Relaxed crystal structures

CrF3 (Im-3), relaxed in r2SCAN+U:
{"group": "Im-3", "cell": {"a": 9.367}, "sites": [["Cr", "12e", 0.1569, 0, 0.5], ["F", "12d", 0.368, 0, 0], ["F", "24g", 0, 0.3506, 0.2959]]}

Na4Cr3F12 (P42/n), relaxed in r2SCAN+U:
{"group": "P4_2/n", "origin": 2, "cell": {"a": 7.885, "c": 7.7}, "sites": [["Na", "4e", 0.75, 0.25, 0.2121], ["Na", "4d", 0, 0, 0.5], ["Cr", "4c", 0, 0, 0], ["Cr", "2a", 0.25, 0.25, 0.25], ["F", "8g", 0.0717, 0.074, 0.2325], ["F", "8g", 0.2267, 0.0313, 0.9292], ["F", "8g", 0.9348, 0.2286, 0.9571]]}

Na2LiCrF6 (P21/c), relaxed in r2SCAN+U:
{"group": "P2_1/n", "cell": {"a": 5.288, "b": 5.465, "c": 7.556, "beta": 90.37}, "sites": [["Cr", "2a", 0, 0, 0], ["Li", "2d", 0, 0, 0.5], ["Na", "4e", 0.5153, 0.9433, 0.2489], ["F", "4e", 0.0951, 0.03, 0.2433], ["F", "4e", 0.7082, 0.1957, 0.0474], ["F", "4e", 0.1912, 0.2885, 0.9488]]}

Na6Li4Cr5F24 (I41/a), relaxed in r2SCAN+U:
{"group": "I4_1/a", "origin": 2, "cell": {"a": 10.69, "c": 15.34}, "sites": [["Cr", "4a", 0, 0.25, 0.125], ["Cr", "8c", 0, 0, 0], ["Cr", "8d", 0, 0, 0.5], ["Li", "16f", 0.0038, -0.0096, 0.2587], ["Na", "16f", 0.2723, 0.5267, 0.1165], ["Na", "8e", 0, 0.25, 0.3821], ["F", "16f", -0.0036, 0.065, 0.1188], ["F", "16f", 0.1089, 0.1331, 0.9687], ["F", "16f", 0.8614, 0.1028, 0.9728], ["F", "16f", 0.0013, 0.0452, 0.6196], ["F", "16f", 0.119, 0.1263, 0.4692], ["F", "16f", 0.8609, 0.1082, 0.4759]]}

Na4Li6Cr5F24 (I41/a), relaxed in r2SCAN+U:
{"group": "I4_1/a", "origin": 2, "cell": {"a": 10.608, "c": 14.978}, "sites": [["Cr", "4a", 0, 0.25, 0.125], ["Cr", "8c", 0, 0, 0], ["Cr", "8d", 0, 0, 0.5], ["Li", "16f", 0.0065, -0.0179, 0.2563], ["Na", "16f", 0.2652, 0.5194, 0.1115], ["Li", "8e", 0, 0.25, 0.3805], ["F", "16f", 0.0047, 0.0636, 0.1214], ["F", "16f", 0.0867, 0.1474, 0.9607], ["F", "16f", 0.8441, 0.0849, 0.9855], ["F", "16f", 0.0042, 0.0501, 0.6211], ["F", "16f", 0.0979, 0.1416, 0.4577], ["F", "16f", 0.8487, 0.095, 0.4796]]}

CsCr2F6 (Pnma), relaxed in r2SCAN+U:
{"group": "Pnma", "cell": {"a": 7.174, "b": 7.437, "c": 10.384}, "sites": [["Cs", "4c", -0.0147, 0.25, 0.6248], ["Cr", "4a", 0, 0, 0], ["Cr", "4c", 0.2986, 0.25, 0.2432], ["F", "4c", 0.9358, 0.25, 0.9698], ["F", "4c", 0.0529, 0.25, 0.3272], ["F", "8d", 0.2222, 0.0619, 0.0906], ["F", "8d", 0.8625, 0.0052, 0.1577]]}

Na4Li6Cr5F24 (Fddd), relaxed in r2SCAN+U:
{"group": "Fddd", "origin": 2, "cell": {"a": 16.982, "b": 17.622, "c": 12.177}, "sites": [["Cr", "8a", 0.125, 0.125, 0.125], ["Cr", "16c", 0, 0, 0], ["Cr", "16d", 0.5, 0.5, 0.5], ["Na", "32h", 0.0586, 0.931, 0.26], ["Li", "32h", 0.1914, 0.8147, 0.2483], ["Li", "16g", 0.125, 0.125, 0.397], ["F", "32h", 0.028, 0.0485, 0.1409], ["F", "32h", 0.0616, 0.9156, 0.0427], ["F", "32h", 0.0937, 0.0509, 0.9566], ["F", "32h", 0.9655, 0.996, 0.3514], ["F", "32h", 0.0927, 0.9465, 0.4479], ["F", "32h", 0.9605, 0.9013, 0.5294]]}

Na4Li6Cr5F24 (P-4), relaxed in r2SCAN+U:
{"group": "P-4", "cell": {"a": 7.464, "c": 7.524}, "sites": [["Cr", "1a", 0, 0, 0], ["Cr", "4h", 0.7449, 0.7504, 0.7453], ["Li", "1b", 0, 0, 0.5], ["Li", "1c", 0.5, 0.5, 0], ["Li", "4h", 0.7362, 0.7324, 0.2655], ["Na", "2g", 0, 0.5, 0.0273], ["Na", "2g", 0, 0.5, 0.5294], ["F", "4h", 0.8143, 0.8107, 0.9927], ["F", "4h", 0.9862, 0.806, 0.6747], ["F", "4h", 0.6855, 0.998, 0.7185], ["F", "4h", 0.6877, 0.7087, 0.5092], ["F", "4h", 0.5105, 0.7022, 0.8391], ["F", "4h", 0.8131, 0.5084, 0.7866]]}
